K2CdF2I2 (P4/mmm)

The formula and the starting structure were drawn at random, so another structure may well be more stable.

Method
We optimised the atoms and lattice with plane-wave r2SCAN+D3(BJ) in VASP, keeping the symmetry. We then ran the hybrid HSE06@PBE (GPAW) on the result. For comparison we relaxed it with rev-vdW-DF2 (VASP).

Computing times, on virtual CPUs of a shared Intel Xeon server
Method | k-points | One run
r2SCAN+D3(BJ) (VASP) | 6×6×3 | not given
r2SCAN+D3(BJ) (GPAW) | 6×6×3 | 5.4 min on 4 CPUs
rev-vdW-DF2 (VASP) | 6×6×3 | not given
r2SCAN+rVV10 (VASP) | 6×6×3 | not given
HSE06@PBE (GPAW) | 3×3×2 | 97 s on 2 CPUs
One run is the wall time to compute the 7-atom cell from scratch, at fixed geometry with those k-points, plus any analysis of its bands, orbitals and charges, which differs between methods.

A machine-learned potential finds that this structure, once disturbed, distorts and gains at least 27 meV per atom. Spin-orbit coupling is left out of the properties listed below, though the crystal holds I. The formation energy's elemental references include the I2 molecule.

Properties
Property | Method and value
Band gap (eV) | r2SCAN+D3(BJ) gives 3.09, HSE06@PBE gives 3.60, rev-vdW-DF2 gives 2.35
Formation energy (eV/atom) | r2SCAN+D3(BJ) gives −2.135
Volume per atom (Å³) | r2SCAN+D3(BJ) gives 30.04, rev-vdW-DF2 gives 30.51
Harmonic-mean electron mass (m_e) | r2SCAN+D3(BJ) gives 0.396, rev-vdW-DF2 gives 0.356

In r2SCAN+D3(BJ) the gap is indirect; the valence edge is mainly I p and F p. Local-orbital LDA in the program SIESTA disagrees on the volume per atom, giving 27.20 Å³.

Stability
At 0 K, local-orbital LDA in the program SIESTA finds no imaginary vibration at the zone centre, though the machine-learned potential SevenNet-l3i5+D3(BJ) finds almost no stiffness against one strain.

Structure
The crystal is tetragonal (P4/mmm). Its primitive cell in POSCAR format:
K2CdF2I2
1.0
4.6401 0 0
0 4.6401 0
0 0 9.7677
F K Cd I
2 2 1 2
Direct
0 0.5 0.5
0.5 0 0.5
0.5 0.5 0.3204
0.5 0.5 0.6796
0 0 0.5
0 0 0.2068
0 0 0.7932